Relaxed structures from a DFT study of these cases:
- the reaction Al(NH2)2* + F* + NH3(g) → Al(NH2)3* + HF(g) at a top Al atom (originally bonded to 5 F) on α-AlF3(01-12) at its fivefold site
- the reaction Al(NH2)3* → Al vacancy + Al(NH2)3(g) at a top Al atom (originally bonded to 5 F) on α-AlF3(01-12) at its fivefold site
- the reaction Al* + 3 F* → Al vacancy + AlF3(g) at a top Al atom (originally bonded to 5 F) on α-AlF3(01-12) at its fivefold site
- the reaction Al* + 3 F* + 3 NH3(g) → Al vacancy + Al(NH2)3(g) + 3 HF(g) at a top Al atom (originally bonded to 5 F) on α-AlF3(01-12) at its fivefold site
- the vacancy left by removing a top Al atom (originally bonded to 5 F) and 3 F on α-AlF3(01-12) at its fivefold site
- the etch reaction AlF3(s) + 3 NH3(g) → Al(NH2)3(g) + 3 HF(g) of bulk AlF3 (R-3c)
- a top Al atom (originally bonded to 5 F) carrying 2 NH2 (the surface has 2 F fewer) on α-AlF3(01-12) at its fivefold site
- a top Al atom (originally bonded to 5 F) carrying 3 NH2 (the surface has 3 F fewer) on α-AlF3(01-12) at its fivefold site

They can include metastable forms and reference structures, such as a clean host or a free molecule. Learned potentials proposed many of the starting structures, and made any amorphous part.

A slab (48 Al, 141 F, 6 H and 3 N atoms), relaxed in r2SCAN+rVV10 with the first 56 atoms held:
198
Lattice="13.872 0 0 0.5614 13.8607 0 0 0 30" pbc="T T F"
F 6.68 0.451 6
F 13.616 0.451 6.001
F 3.353 3.916 6
F 10.285 3.914 6.001
F 6.958 7.379 6.001
F 13.898 7.383 6
F 3.633 10.847 6
F 10.57 10.849 6
F 1.965 0.369 7.363
F 8.901 0.369 7.363
F 3.991 1.794 7.396
F 10.927 1.794 7.397
F 5.574 3.834 7.363
F 12.509 3.834 7.362
F 0.663 5.26 7.395
F 7.6 5.259 7.396
F 2.246 7.3 7.363
F 9.181 7.299 7.362
F 4.272 8.725 7.396
F 11.207 8.725 7.395
F 5.854 10.765 7.363
F 12.791 10.765 7.363
F 0.944 12.19 7.396
F 7.88 12.19 7.396
Al 0.153 0.141 7.579
Al 7.089 0.141 7.579
Al 3.762 3.606 7.579
Al 10.697 3.606 7.58
Al 0.434 7.072 7.579
Al 7.37 7.071 7.579
Al 4.042 10.536 7.579
Al 10.978 10.537 7.579
Al 3.605 0.18 7.966
Al 10.541 0.18 7.967
Al 0.277 3.646 7.966
Al 7.214 3.645 7.967
Al 3.886 7.111 7.966
Al 10.822 7.111 7.965
Al 0.559 10.576 7.966
Al 7.494 10.576 7.966
F 6.93 1.913 8.076
F 13.866 1.913 8.076
F 2.002 3.298 8.083
F 8.938 3.297 8.086
F 3.603 5.378 8.076
F 10.539 5.378 8.075
F 5.611 6.763 8.085
F 12.546 6.763 8.082
F 7.211 8.843 8.075
F 14.147 8.843 8.077
F 2.283 10.227 8.084
F 9.219 10.228 8.083
F 3.883 12.308 8.076
F 10.819 12.308 8.077
F 5.891 13.693 8.084
F 12.827 13.693 8.084
F 4.143 3.337 9.417
F 0.815 6.802 9.42
F 7.754 6.8 9.422
F 4.423 10.27 9.422
F 11.361 10.264 9.417
F 1.091 13.737 9.425
F 8.03 13.73 9.418
F 11.063 3.349 9.452
F 3.286 0.6 9.615
F 10.231 0.617 9.616
F 6.907 4.067 9.619
F 13.819 4.071 9.612
F 3.58 7.537 9.615
F 10.522 7.518 9.623
F 7.181 10.998 9.613
F 14.122 11.007 9.613
F 2.125 4.064 10.836
F 11.496 12.411 10.85
F 5.453 0.594 10.868
F 12.393 0.599 10.889
F 0.658 2.017 10.885
F 7.6 2.01 10.881
F 9.061 4.056 10.896
F 4.28 5.48 10.88
F 11.217 5.477 10.914
F 5.75 7.529 10.875
F 12.681 7.528 10.892
F 0.959 8.949 10.858
F 7.891 8.941 10.875
F 2.418 10.996 10.878
F 9.351 10.991 10.866
F 4.558 12.414 10.884
Al 0.272 0.275 11.142
Al 7.205 0.272 11.13
Al 3.874 3.743 11.132
Al 0.564 7.213 11.134
Al 7.5 7.2 11.138
Al 4.169 10.672 11.138
Al 11.104 10.672 11.131
Al 10.805 3.75 11.191
Al 10.676 0.271 11.348
Al 0.415 3.755 11.334
Al 4.038 7.21 11.348
Al 0.703 10.674 11.345
Al 7.64 10.669 11.343
Al 3.742 0.283 11.353
Al 7.348 3.739 11.363
Al 10.97 7.206 11.373
F 3.487 2.045 11.607
F 5.589 3.417 11.602
F 12.535 3.418 11.631
F 7.104 5.506 11.621
F 14.051 5.516 11.613
F 2.284 6.887 11.607
F 9.212 6.885 11.619
F 3.783 8.973 11.615
F 10.712 8.974 11.607
F 5.887 10.347 11.607
F 12.822 10.351 11.604
F 7.385 12.432 11.606
F 14.32 12.438 11.612
F 2.548 13.821 11.619
F 9.485 13.813 11.606
F 10.442 2.037 11.656
F 6.888 0.723 12.861
F 13.834 0.739 12.891
F 3.522 4.2 12.862
F 10.455 4.229 12.937
F 7.207 7.668 12.88
F 14.149 7.702 12.864
F 3.877 11.138 12.872
F 10.808 11.171 12.854
F 0.863 3.486 13.037
F 4.127 0.029 13.075
F 7.747 3.457 13.076
F 4.459 6.934 13.059
F 11.345 6.912 13.094
F 1.095 10.386 13.057
F 8.039 10.391 13.057
F 11.626 13.825 13.06
H 12.077 2.135 13.754
F 12.726 4.302 14.205
F 11.516 9.089 14.221
F 5.686 4.107 14.255
F 2.465 7.631 14.34
F 1.29 12.523 14.312
F 9.025 0.656 14.444
F 1.021 5.678 14.448
F 4.611 9.08 14.403
F 6.042 11.047 14.415
F 8.186 12.525 14.384
Al 0.404 0.384 14.535
Al 7.286 0.389 14.506
F 2.135 0.632 14.461
F 4.234 2.153 14.47
Al 3.959 3.896 14.512
F 7.866 5.606 14.463
Al 7.606 7.346 14.528
Al 0.736 7.418 14.503
F 9.354 7.531 14.508
Al 4.304 10.812 14.516
Al 11.229 10.8 14.495
F 12.976 11.026 14.458
N 11.46 2.155 14.562
Al 10.869 3.968 14.634
Al 0.523 3.934 14.829
Al 3.892 0.388 14.938
Al 10.825 0.374 14.919
Al 7.4 3.842 14.922
Al 4.197 7.34 14.895
Al 11.168 7.408 14.94
Al 0.889 10.826 14.902
Al 7.808 10.787 14.898
F 5.672 0.016 15.082
F 7.039 2.019 15.103
F 0.277 2.074 15.08
F 2.322 3.615 15.115
F 3.872 5.544 15.117
F 5.981 7.037 15.116
F 12.999 7.151 15.098
F 7.481 8.996 15.122
F 2.683 10.477 15.079
F 9.604 10.46 15.064
F 4.143 12.449 15.127
F 11.075 12.441 15.11
F 0.622 9.043 15.16
F 13.258 13.832 15.166
H 12.113 2.176 15.348
N 9.213 3.499 15.5
N 11.02 5.589 15.62
H 9.277 2.513 15.748
H 11.883 5.511 16.164
H 10.297 5.674 16.33
H 9.163 3.94 16.417
F 6.819 4.294 16.442
F 13.936 4.273 16.407
F 10.947 8.161 16.434
F 10.471 0.721 16.527
F 3.625 0.771 16.532
F 3.852 7.757 16.468
F 7.534 11.211 16.482
F 0.653 11.327 16.47

A slab (48 Al, 141 F, 6 H and 3 N atoms), relaxed in r2SCAN+rVV10 with the first 56 atoms held:
198
Lattice="13.872 0 0 0.5614 13.8607 0 0 0 30" pbc="T T F"
F 6.68 0.451 6
F 13.616 0.451 6.001
F 3.353 3.916 6
F 10.285 3.914 6.001
F 6.958 7.379 6.001
F 13.898 7.383 6
F 3.633 10.847 6
F 10.57 10.849 6
F 1.965 0.369 7.363
F 8.901 0.369 7.363
F 3.991 1.794 7.396
F 10.927 1.794 7.397
F 5.574 3.834 7.363
F 12.509 3.834 7.362
F 0.663 5.26 7.395
F 7.6 5.259 7.396
F 2.246 7.3 7.363
F 9.181 7.299 7.362
F 4.272 8.725 7.396
F 11.207 8.725 7.395
F 5.854 10.765 7.363
F 12.791 10.765 7.363
F 0.944 12.19 7.396
F 7.88 12.19 7.396
Al 0.153 0.141 7.579
Al 7.089 0.141 7.579
Al 3.762 3.606 7.579
Al 10.697 3.606 7.58
Al 0.434 7.072 7.579
Al 7.37 7.071 7.579
Al 4.042 10.536 7.579
Al 10.978 10.537 7.579
Al 3.605 0.18 7.966
Al 10.541 0.18 7.967
Al 0.277 3.646 7.966
Al 7.214 3.645 7.967
Al 3.886 7.111 7.966
Al 10.822 7.111 7.965
Al 0.559 10.576 7.966
Al 7.494 10.576 7.966
F 6.93 1.913 8.076
F 13.866 1.913 8.076
F 2.002 3.298 8.083
F 8.938 3.297 8.086
F 3.603 5.378 8.076
F 10.539 5.378 8.075
F 5.611 6.763 8.085
F 12.546 6.763 8.082
F 7.211 8.843 8.075
F 14.147 8.843 8.077
F 2.283 10.227 8.084
F 9.219 10.228 8.083
F 3.883 12.308 8.076
F 10.819 12.308 8.077
F 5.891 13.693 8.084
F 12.827 13.693 8.084
F 4.149 3.339 9.428
F 0.811 6.808 9.424
F 7.747 6.804 9.422
F 4.421 10.267 9.423
F 11.359 10.268 9.414
F 1.108 13.716 9.406
F 8.031 13.737 9.424
F 11.036 3.373 9.473
F 3.297 0.604 9.617
F 10.216 0.616 9.607
F 6.922 4.06 9.63
F 13.841 4.083 9.603
F 3.566 7.533 9.614
F 10.514 7.512 9.621
F 7.174 11.004 9.613
F 14.118 10.987 9.617
F 12.403 0.591 10.841
F 0.696 2.004 10.847
F 11.5 12.418 10.835
F 5.463 0.597 10.881
F 7.61 2.021 10.907
F 2.141 4.06 10.85
F 4.276 5.478 10.895
F 5.73 7.529 10.86
F 12.674 7.527 10.891
F 0.937 8.934 10.907
F 7.875 8.951 10.878
F 2.409 10.98 10.882
F 9.341 11.004 10.862
F 4.559 12.41 10.879
F 9.063 4.074 10.963
F 11.21 5.477 10.97
Al 0.28 0.27 11.108
Al 7.219 0.28 11.138
Al 3.883 3.739 11.148
Al 0.548 7.191 11.143
Al 7.481 7.209 11.133
Al 4.164 10.671 11.136
Al 11.094 10.685 11.126
Al 10.687 0.282 11.323
Al 0.42 3.732 11.317
Al 10.813 3.742 11.264
Al 4.023 7.208 11.345
Al 7.634 10.68 11.345
Al 3.75 0.279 11.352
Al 7.356 3.751 11.39
Al 10.953 7.214 11.364
Al 0.691 10.667 11.351
F 3.497 2.04 11.621
F 10.424 2.017 11.634
F 5.598 3.425 11.63
F 12.557 3.358 11.561
F 7.088 5.518 11.629
F 14.055 5.492 11.602
F 2.271 6.885 11.611
F 9.19 6.906 11.619
F 3.779 8.972 11.618
F 10.697 8.992 11.587
F 5.88 10.354 11.614
F 12.807 10.363 11.616
F 7.383 12.442 11.617
F 14.325 12.433 11.601
F 2.557 13.809 11.607
F 9.495 13.802 11.609
F 13.841 0.734 12.834
F 10.792 11.219 12.846
F 6.91 0.749 12.873
F 3.552 4.197 12.898
F 14.12 7.603 12.907
F 7.133 7.685 12.866
F 3.86 11.144 12.871
F 0.911 3.48 13.021
F 10.507 4.127 13.016
F 11.674 13.838 13.034
F 4.138 0.011 13.075
F 7.719 3.492 13.131
F 4.417 6.932 13.066
F 11.341 6.988 13.072
F 1.072 10.37 13.07
F 8.035 10.403 13.064
F 12.746 4.405 13.829
F 11.509 9.165 14.187
F 11.43 2.123 14.322
F 1.26 12.505 14.297
F 2.138 0.578 14.447
F 9.087 0.678 14.398
F 2.389 7.534 14.365
F 9.288 7.697 14.357
F 4.562 9.071 14.395
F 6.029 11.042 14.4
F 8.196 12.551 14.39
Al 0.407 0.365 14.457
Al 7.331 0.415 14.509
F 4.157 2.144 14.466
F 5.68 4.052 14.49
F 7.896 5.653 14.503
Al 7.564 7.39 14.507
Al 4.291 10.808 14.51
Al 11.213 10.869 14.489
F 12.965 11.064 14.476
Al 3.915 3.882 14.563
Al 0.652 7.39 14.568
Al 10.907 0.445 14.826
Al 0.336 3.853 14.758
Al 11.188 3.937 14.765
F 0.858 5.638 14.811
Al 3.899 0.375 14.933
Al 4.152 7.329 14.891
Al 11.086 7.507 14.871
Al 0.872 10.816 14.905
Al 7.795 10.809 14.899
F 0.284 2.03 14.995
Al 7.548 3.835 14.982
F 12.687 0.033 15.097
F 5.694 0.069 15.072
F 3.824 5.538 15.144
F 5.945 7.039 15.103
F 7.425 9.025 15.149
F 2.668 10.482 15.081
F 9.596 10.516 15.076
F 4.163 12.438 15.145
F 11.087 12.514 15.108
F 7.146 2.019 15.18
F 2.22 3.638 15.164
F 12.898 7.199 15.157
F 0.599 9.035 15.176
N 10.763 5.722 15.434
N 9.422 3.427 15.505
H 9.753 5.684 15.522
H 9.434 2.434 15.728
N 12.83 3.817 16.139
F 10.607 0.895 16.417
H 9.381 3.824 16.445
H 11.062 5.758 16.407
F 10.837 8.251 16.375
F 3.62 0.762 16.529
F 7.104 4.318 16.536
F 3.812 7.763 16.464
F 0.65 11.319 16.477
F 7.511 11.256 16.476
H 12.855 3.001 16.745
H 12.813 4.609 16.773

A slab (48 Al, 141 F, 6 H and 3 N atoms), relaxed in r2SCAN+rVV10 with the first 56 atoms held:
198
Lattice="13.872 0 0 0.5614 13.8607 0 0 0 30" pbc="T T F"
F 6.68 0.451 6
F 13.616 0.451 6.001
F 3.353 3.916 6
F 10.285 3.914 6.001
F 6.958 7.379 6.001
F 13.898 7.383 6
F 3.633 10.847 6
F 10.57 10.849 6
F 1.965 0.369 7.363
F 8.901 0.369 7.363
F 3.991 1.794 7.396
F 10.927 1.794 7.397
F 5.574 3.834 7.363
F 12.509 3.834 7.362
F 0.663 5.26 7.395
F 7.6 5.259 7.396
F 2.246 7.3 7.363
F 9.181 7.299 7.362
F 4.272 8.725 7.396
F 11.207 8.725 7.395
F 5.854 10.765 7.363
F 12.791 10.765 7.363
F 0.944 12.19 7.396
F 7.88 12.19 7.396
Al 0.153 0.141 7.579
Al 7.089 0.141 7.579
Al 3.762 3.606 7.579
Al 10.697 3.606 7.58
Al 0.434 7.072 7.579
Al 7.37 7.071 7.579
Al 4.042 10.536 7.579
Al 10.978 10.537 7.579
Al 3.605 0.18 7.966
Al 10.541 0.18 7.967
Al 0.277 3.646 7.966
Al 7.214 3.645 7.967
Al 3.886 7.111 7.966
Al 10.822 7.111 7.965
Al 0.559 10.576 7.966
Al 7.494 10.576 7.966
F 6.93 1.913 8.076
F 13.866 1.913 8.076
F 2.002 3.298 8.083
F 8.938 3.297 8.086
F 3.603 5.378 8.076
F 10.539 5.378 8.075
F 5.611 6.763 8.085
F 12.546 6.763 8.082
F 7.211 8.843 8.075
F 14.147 8.843 8.077
F 2.283 10.227 8.084
F 9.219 10.228 8.083
F 3.883 12.308 8.076
F 10.819 12.308 8.077
F 5.891 13.693 8.084
F 12.827 13.693 8.084
F 4.127 3.334 9.425
F 11.064 3.363 9.434
F 0.813 6.803 9.421
F 7.747 6.8 9.423
F 4.42 10.267 9.422
F 11.359 10.255 9.412
F 1.092 13.748 9.438
F 8.034 13.736 9.42
F 3.296 0.6 9.618
F 10.233 0.599 9.61
F 13.865 4.042 9.633
F 6.925 4.062 9.625
F 3.567 7.538 9.612
F 10.498 7.55 9.604
F 7.177 10.999 9.613
F 14.123 10.998 9.618
F 11.505 12.392 10.808
F 5.469 0.598 10.868
F 12.402 0.598 10.906
F 7.628 2.017 10.899
F 9.075 4.094 10.907
F 4.274 5.475 10.854
F 11.225 5.508 10.871
F 5.734 7.519 10.866
F 12.68 7.555 10.853
F 0.954 8.942 10.893
F 7.88 8.944 10.874
F 2.412 10.99 10.88
F 9.343 11 10.868
F 4.562 12.405 10.879
F 0.672 2.014 10.959
F 2.119 4.044 10.955
Al 7.216 0.274 11.136
Al 3.893 3.735 11.14
Al 0.55 7.205 11.136
Al 7.486 7.204 11.138
Al 4.163 10.664 11.14
Al 11.098 10.675 11.124
Al 0.284 0.271 11.164
Al 10.813 3.781 11.166
Al 10.685 0.236 11.328
Al 4.022 7.2 11.343
Al 10.96 7.234 11.326
Al 7.633 10.672 11.346
Al 3.759 0.272 11.351
Al 0.401 3.747 11.411
Al 7.371 3.745 11.381
Al 0.699 10.67 11.354
F 3.513 2.033 11.623
F 10.403 2.034 11.556
F 5.62 3.406 11.601
F 12.514 3.404 11.594
F 7.102 5.507 11.63
F 14.017 5.514 11.613
F 2.267 6.874 11.602
F 9.207 6.893 11.603
F 3.775 8.965 11.612
F 10.694 8.993 11.594
F 5.879 10.346 11.611
F 12.816 10.351 11.61
F 7.38 12.435 11.61
F 14.327 12.433 11.628
F 2.565 13.809 11.623
F 9.491 13.797 11.598
F 6.924 0.74 12.874
F 13.85 0.719 12.925
F 3.621 4.218 12.853
F 10.593 4.273 12.923
F 14.122 7.637 12.889
F 7.152 7.671 12.869
F 3.856 11.129 12.876
F 10.796 11.167 12.857
F 11.392 7.029 13.024
F 11.615 13.713 13.016
F 7.84 3.492 13.097
F 4.409 6.917 13.059
F 1.096 10.386 13.072
F 8.023 10.377 13.062
F 4.748 13.852 13.06
F 0.581 3.53 13.185
H 10.58 2.049 13.384
H 12.13 2.092 13.682
N 11.231 2.11 14.157
F 5.782 4.129 14.247
F 9.312 7.698 14.29
F 8.16 12.521 14.335
F 2.182 0.62 14.357
F 4.382 2.121 14.423
F 2.39 7.522 14.396
F 4.535 9.055 14.393
F 11.516 9.138 14.38
F 6.013 11.005 14.423
F 12.971 11.072 14.394
F 1.302 12.509 14.411
Al 7.313 0.391 14.523
F 9.056 0.599 14.53
Al 4.066 3.862 14.488
F 7.911 5.657 14.535
Al 0.645 7.343 14.547
Al 7.589 7.384 14.517
Al 4.27 10.791 14.523
Al 11.222 10.867 14.506
Al 0.454 0.372 14.561
F 0.886 5.603 14.613
Al 10.915 3.918 14.689
Al 11.053 7.427 14.833
Al 3.923 0.382 14.901
F 2.422 3.47 14.913
Al 4.158 7.301 14.902
Al 0.853 10.786 14.911
Al 7.788 10.801 14.898
Al 10.897 0.408 14.959
Al 7.48 3.87 14.97
F 10.683 5.694 14.964
F 5.705 0.03 15.118
F 12.698 0.026 15.141
F 7.138 2.039 15.107
F 3.895 5.489 15.132
F 5.959 7.047 15.085
F 12.861 7.074 15.103
F 0.54 8.992 15.14
F 2.648 10.463 15.112
F 9.595 10.518 15.072
F 4.149 12.44 15.119
Al 0.652 3.835 15.175
F 7.464 9.012 15.168
F 11.114 12.478 15.191
F 0.358 1.979 15.255
N 12.604 4.055 15.549
N 9.303 3.594 15.625
H 9.355 2.667 16.052
H 12.633 4.91 16.102
H 12.562 3.329 16.27
H 9.264 4.222 16.429
F 10.731 7.815 16.425
F 3.584 0.795 16.474
F 10.609 0.881 16.544
F 6.829 4.265 16.471
F 3.846 7.733 16.476
F 0.544 11.22 16.486
F 7.526 11.277 16.469
F 0.992 4.155 16.789

A slab (48 Al, 141 F, 6 H and 3 N atoms), relaxed in r2SCAN+rVV10 with the first 56 atoms held:
198
Lattice="13.872 0 0 0.5614 13.8607 0 0 0 30" pbc="T T F"
F 6.68 0.451 6
F 13.616 0.451 6.001
F 3.353 3.916 6
F 10.285 3.914 6.001
F 6.958 7.379 6.001
F 13.898 7.383 6
F 3.633 10.847 6
F 10.57 10.849 6
F 1.965 0.369 7.363
F 8.901 0.369 7.363
F 3.991 1.794 7.396
F 10.927 1.794 7.397
F 5.574 3.834 7.363
F 12.509 3.834 7.362
F 0.663 5.26 7.395
F 7.6 5.259 7.396
F 2.246 7.3 7.363
F 9.181 7.299 7.362
F 4.272 8.725 7.396
F 11.207 8.725 7.395
F 5.854 10.765 7.363
F 12.791 10.765 7.363
F 0.944 12.19 7.396
F 7.88 12.19 7.396
Al 0.153 0.141 7.579
Al 7.089 0.141 7.579
Al 3.762 3.606 7.579
Al 10.697 3.606 7.58
Al 0.434 7.072 7.579
Al 7.37 7.071 7.579
Al 4.042 10.536 7.579
Al 10.978 10.537 7.579
Al 3.605 0.18 7.966
Al 10.541 0.18 7.967
Al 0.277 3.646 7.966
Al 7.214 3.645 7.967
Al 3.886 7.111 7.966
Al 10.822 7.111 7.965
Al 0.559 10.576 7.966
Al 7.494 10.576 7.966
F 6.93 1.913 8.076
F 13.866 1.913 8.076
F 2.002 3.298 8.083
F 8.938 3.297 8.086
F 3.603 5.378 8.076
F 10.539 5.378 8.075
F 5.611 6.763 8.085
F 12.546 6.763 8.082
F 7.211 8.843 8.075
F 14.147 8.843 8.077
F 2.283 10.227 8.084
F 9.219 10.228 8.083
F 3.883 12.308 8.076
F 10.819 12.308 8.077
F 5.891 13.693 8.084
F 12.827 13.693 8.084
F 4.157 3.335 9.408
F 0.804 6.813 9.437
F 7.751 6.814 9.425
F 4.421 10.271 9.424
F 11.349 10.257 9.432
F 1.091 13.714 9.418
F 8.023 13.732 9.418
F 11.055 3.381 9.457
F 3.29 0.608 9.613
F 10.215 0.58 9.603
F 6.899 4.09 9.606
F 13.852 4.078 9.611
F 3.572 7.543 9.614
F 10.534 7.512 9.634
F 7.183 11.004 9.616
F 14.12 10.986 9.623
F 0.693 1.995 10.822
F 2.163 4.087 10.8
F 11.488 12.392 10.846
F 5.459 0.61 10.88
F 12.391 0.584 10.891
F 7.596 2.026 10.861
F 9.05 4.09 10.928
F 4.295 5.495 10.876
F 12.677 7.517 10.943
F 5.741 7.556 10.873
F 0.942 8.938 10.928
F 7.885 8.958 10.887
F 2.406 10.989 10.885
F 9.346 10.997 10.896
F 4.555 12.416 10.874
F 11.222 5.482 10.953
Al 0.277 0.277 11.127
Al 7.209 0.288 11.129
Al 3.885 3.75 11.119
Al 7.49 7.218 11.139
Al 4.161 10.678 11.137
Al 10.805 3.745 11.233
Al 0.558 7.19 11.162
Al 11.097 10.666 11.155
Al 3.744 0.289 11.342
Al 10.669 0.26 11.325
Al 0.475 3.723 11.329
Al 7.338 3.762 11.33
Al 4.033 7.219 11.345
Al 10.957 7.2 11.403
Al 0.693 10.675 11.363
Al 7.631 10.688 11.352
F 10.382 2.017 11.524
F 3.486 2.051 11.605
F 5.584 3.421 11.58
F 12.574 3.386 11.583
F 7.075 5.529 11.607
F 14.065 5.485 11.632
F 2.285 6.883 11.617
F 9.196 6.899 11.632
F 3.775 8.982 11.618
F 10.712 8.972 11.637
F 5.878 10.362 11.618
F 12.815 10.357 11.629
F 14.326 12.442 11.627
F 7.37 12.451 11.614
F 2.556 13.811 11.611
F 9.474 13.803 11.597
F 6.947 0.767 12.879
F 13.851 0.775 12.868
F 3.59 4.224 12.865
F 14.134 7.613 12.919
F 7.185 7.698 12.884
F 3.846 11.149 12.875
F 10.8 11.153 12.904
F 0.993 3.425 12.983
F 7.6 3.471 13.05
F 10.539 4.179 12.958
F 11.559 13.7 13.027
F 4.172 0.004 13.051
F 4.443 6.964 13.067
F 1.078 10.417 13.094
F 8.031 10.42 13.074
F 11.303 6.942 13.153
H 12.837 3.49 13.498
F 11.242 2.017 13.784
H 12.676 4.985 14.009
F 2.161 0.639 14.327
N 12.763 4.031 14.349
F 4.273 2.161 14.362
F 7.83 5.619 14.382
F 2.419 7.643 14.361
F 4.569 9.102 14.432
F 6.007 11.07 14.393
F 1.242 12.559 14.43
F 8.162 12.57 14.371
Al 0.431 0.433 14.498
Al 7.298 0.431 14.532
Al 3.964 3.897 14.516
F 5.698 4.132 14.549
Al 7.569 7.364 14.531
F 11.446 9.123 14.473
Al 4.268 10.836 14.52
F 12.952 11.076 14.456
Al 0.691 7.371 14.574
F 9.308 7.544 14.571
Al 11.209 10.878 14.566
F 9.061 0.652 14.652
F 1.043 5.647 14.663
Al 10.897 0.565 14.771
Al 10.95 3.595 14.789
Al 3.895 0.416 14.874
F 9.176 3.376 14.879
Al 7.473 3.859 14.873
Al 4.153 7.354 14.897
Al 0.843 10.812 14.931
Al 7.768 10.83 14.896
Al 11.079 7.276 15.033
F 5.676 0.073 15.095
F 12.648 0.141 15.059
F 7.09 2.059 15.147
Al 0.592 3.866 15.13
F 3.818 5.561 15.089
F 5.952 7.049 15.131
F 12.924 7.033 15.125
F 7.456 9.032 15.121
F 2.645 10.504 15.108
F 9.572 10.602 15.139
F 4.131 12.479 15.127
F 2.385 3.549 15.184
F 0.54 9.015 15.17
F 11.139 12.586 15.221
F 0.363 2.011 15.251
N 10.786 5.378 15.626
N 10.97 1.989 16.144
H 9.905 5.434 16.138
F 3.574 0.86 16.446
H 11.473 5.367 16.386
F 7.403 4.288 16.49
F 3.825 7.746 16.481
F 0.566 11.248 16.514
F 7.455 11.281 16.47
F 10.899 7.9 16.583
H 11.806 1.935 16.722
F 0.328 4.202 16.74
H 10.204 2.064 16.808

A molecule (1 Al, 6 H and 3 N atoms), relaxed in r2SCAN+rVV10:
10
pbc="F F F"
Al 0.002 0 0
N -1.518 -0.9 -0.097
H -1.611 -1.854 -0.402
H -2.424 -0.538 0.148
N 0.02 1.628 0.692
H 0.817 2.241 0.72
H -0.768 2.086 1.117
N 1.5 -0.728 -0.594
H 1.566 -1.611 -1.072
H 2.417 -0.323 -0.513
